Relaxed surfaces of CdUO4 (R-3m)

Miller indices refer to the conventional cell with roughly a = 3.9 Å, c = 17.5 Å. A slab's termination, or an adsorbate's site, needn't be the most stable one. Unless it was free, the lattice is the bulk crystal's, which may come from another functional.

A (11-26) slab (7 Cd, 28 O and 7 U atoms), relaxed in r2SCAN+rVV10 with the first 18 atoms held:
42
Lattice="6.6491 0 0 2.2164 7 0 0 0 27.2319" pbc="T T F"
O 1.108 0.953 11.497
O 2.216 4.811 11.732
Cd 5.541 1.737 12.011
U 6.649 5.237 12.011
O 4.433 5.662 12.29
O 3.325 2.521 12.525
O 6.649 6.9 13.102
O 5.541 3.759 13.337
Cd 2.216 0.684 13.616
U 3.325 4.184 13.616
O 7.757 4.61 13.895
O 6.649 1.468 14.13
O 3.325 5.848 14.707
O 2.216 2.706 14.942
U 6.649 3.132 15.221
Cd 7.757 6.632 15.221
O 4.433 3.557 15.5
O 3.325 0.416 15.735
O 5.121 1.789 7.741
O 6.332 5.703 7.844
Cd 5.38 3.773 8.663
U 4.191 0.384 8.779
O 1.951 0.615 8.947
O 3.387 4.597 9.304
O 4.191 1.868 10.135
O 5.559 6.027 10.283
O 7.93 6.648 10.302
U 3.368 6.275 10.372
Cd 2.174 2.76 10.461
O 6.627 3.622 10.781
O 6.671 4.747 16.451
Cd 4.475 5.609 16.771
O 5.368 1.721 16.93
U 3.281 2.094 16.86
O 1.09 2.341 16.949
O 2.458 6.501 17.097
O 3.262 3.771 17.928
O 2.482 0.753 18.285
U 6.89 0.984 18.453
Cd 7.918 4.596 18.569
O 6.966 2.666 19.388
O 8.177 6.579 19.491

A (10-14) slab (5 Cd, 20 O and 5 U atoms), relaxed in r2SCAN+rVV10 with the first 10 atoms held:
30
Lattice="3.8388 0 0 0 7.3425 0 0 0 28.423" pbc="T T F"
O 1.919 0.078 12.762
O 0 1.927 12.752
O 1.919 3.408 13.021
O 0 5.257 13.011
Cd 0 0 14.212
U 0 3.671 14.212
O 0 2.086 15.412
O 1.919 3.935 15.402
O 0 5.415 15.671
O 1.919 7.264 15.661
O 1.919 6.794 7.782
O 0 1.603 7.864
U 0 7.24 8.741
Cd 0 3.401 9.085
O 0 5.476 9.698
O 1.919 0.025 10.14
O 1.919 3.389 10.345
O 0 1.482 10.431
Cd 1.919 5.422 11.47
U 1.919 1.689 11.573
U 1.919 5.653 16.85
Cd 1.919 1.92 16.953
O 0 5.86 17.992
O 1.919 3.954 18.078
O 1.919 7.318 18.283
O 0 1.866 18.725
Cd 0 3.942 19.338
U 0 0.102 19.682
O 1.919 0.548 20.641
O 0 5.739 20.559

A (11-20) slab (6 Cd, 24 O and 6 U atoms), relaxed in r2SCAN+rVV10:
36
Lattice="6.259 0 0 -2.3545 6.2182 0 0 0 25.0171" pbc="T T F"
O 2.47 1.161 7.58
O 1.435 5.058 7.58
O 0.119 2.227 7.744
O 3.786 3.991 7.744
Cd 0 0 7.797
U 1.952 3.109 7.825
Cd -1.177 3.109 9.526
U 3.13 0 9.551
O 4.967 0.595 9.566
O -1.062 5.623 9.566
O 2.871 2.27 9.697
O 1.033 3.948 9.697
O 2.252 0.838 11.549
O 0.084 2.362 11.524
O 3.82 3.856 11.524
O 1.652 5.38 11.549
Cd 0 0 11.63
U 1.952 3.109 11.587
U 3.13 0 13.43
Cd -1.177 3.109 13.388
O 4.997 0.747 13.493
O 2.83 2.271 13.468
O 1.075 3.948 13.468
O -1.093 5.471 13.493
O 2.211 0.839 15.32
O 1.694 5.379 15.32
Cd 0 0 15.491
O 0.115 2.514 15.451
U 1.952 3.109 15.466
O 3.789 3.704 15.451
U 3.13 0 17.192
Cd -1.177 3.109 17.22
O 4.963 0.882 17.274
O -1.058 5.336 17.274
O 2.612 1.948 17.437
O 1.293 4.27 17.437

A (11-26) slab (11 Cd, 44 O and 11 U atoms), relaxed in r2SCAN+rVV10 with the first 22 atoms held:
66
Lattice="6.6491 0 0 2.2164 7 0 0 0 33.6521" pbc="T T F"
O 7.757 4.61 13.895
O 6.649 1.468 14.13
O 3.325 5.848 14.707
O 2.216 2.706 14.942
U 6.649 3.132 15.221
Cd 7.757 6.632 15.221
O 4.433 3.557 15.5
O 3.325 0.416 15.735
O 6.649 4.795 16.312
O 5.541 1.653 16.547
U 3.325 2.079 16.826
Cd 4.433 5.579 16.826
O 1.108 2.505 17.105
O 2.216 6.363 17.34
O 3.325 3.742 17.917
O 2.216 0.601 18.152
U 6.649 1.026 18.431
Cd 7.757 4.526 18.431
O 4.433 1.452 18.71
O 5.541 5.31 18.945
O 6.649 2.69 19.522
O 7.757 6.548 19.757
O 5.037 1.823 7.691
O 6.236 5.736 7.807
Cd 5.364 3.787 8.625
U 4.157 0.409 8.749
O 1.927 0.678 8.98
O 3.407 4.624 9.332
O 4.196 1.882 10.141
O 7.97 6.631 10.133
O 5.548 6.076 10.291
U 3.363 6.302 10.392
Cd 2.171 2.753 10.452
O 6.658 3.635 10.658
O 1.033 0.984 11.552
O 2.19 4.859 11.737
Cd 5.549 1.754 11.948
U 6.67 5.2 11.95
O 4.464 5.65 12.361
O 3.269 2.535 12.594
O 6.775 6.895 12.938
O 5.58 3.696 13.254
Cd 2.19 0.681 13.597
U 3.327 4.189 13.627
U 5.538 6.969 20.025
Cd 4.459 3.477 20.055
O 1.069 0.462 20.398
O 2.09 4.263 20.714
O 3.38 1.624 21.058
O 4.402 5.508 21.291
Cd 1.1 2.405 21.704
U 2.196 5.958 21.702
O 6.675 6.3 21.915
O 5.616 3.175 22.1
O 6.64 0.524 22.994
Cd 4.478 1.405 23.2
U 5.502 4.856 23.26
O 3.317 5.083 23.361
O 2.453 2.276 23.512
O 7.545 4.527 23.519
O 5.458 6.535 24.32
O 4.723 3.481 24.672
U 2.493 3.749 24.903
Cd 1.286 0.372 25.027
O 2.629 5.422 25.845
O 1.612 2.335 25.961
